Relaxed structures: HfPt8

In HfPt8, a fraction x of the Hf atoms was replaced by Zr. Every composition used one cell of 18 atoms with 2 of these sites, and the atoms and the lattice relaxed.

HfPt8 (C2/m), relaxed in PBEsol (GPAW):
{"group": "C2/m", "cell": {"a": 9.254, "b": 8.387, "c": 3.943, "beta": 115.12}, "sites": [["Hf", "2a", 0, 0, 0], ["Pt", "4g", 0, 0.3319, 0], ["Pt", "4i", 0.168, 0.5, 0.6681], ["Pt", "8j", 0.1649, 0.1649, 0.6648]]}

HfPt8 (C2/m), relaxed in r2SCAN (VASP):
{"group": "C2/m", "cell": {"a": 9.305, "b": 8.439, "c": 3.962, "beta": 115.08}, "sites": [["Hf", "2a", 0, 0, 0], ["Pt", "4g", 0, 0.3313, 0], ["Pt", "4i", 0.1686, 0.5, 0.6687], ["Pt", "8j", 0.1642, 0.1642, 0.6641]]}

HfZrPt16 (C2/m), relaxed in r2SCAN (VASP):
{"group": "C2/m", "cell": {"a": 9.315, "b": 8.448, "c": 7.936, "beta": 115.09}, "sites": [["Hf", "2c", 0, 0, 0.5], ["Pt", "4g", 0, 0.3318, 0], ["Pt", "4h", 0, 0.3313, 0.5], ["Pt", "4i", 0.1679, 0.5, 0.8338], ["Pt", "4i", 0.1686, 0.5, 0.3346], ["Pt", "8j", 0.1642, 0.1644, 0.333], ["Pt", "8j", 0.165, 0.1648, 0.8315], ["Zr", "2a", 0, 0, 0]]}

ZrPt8 (C2/m), relaxed in PBEsol (GPAW):
{"group": "C2/m", "cell": {"a": 9.263, "b": 8.394, "c": 3.948, "beta": 115.14}, "sites": [["Pt", "4g", 0, 0.3321, 0], ["Pt", "4i", 0.1678, 0.5, 0.6679], ["Pt", "8j", 0.1652, 0.1652, 0.6652], ["Zr", "2a", 0, 0, 0]]}
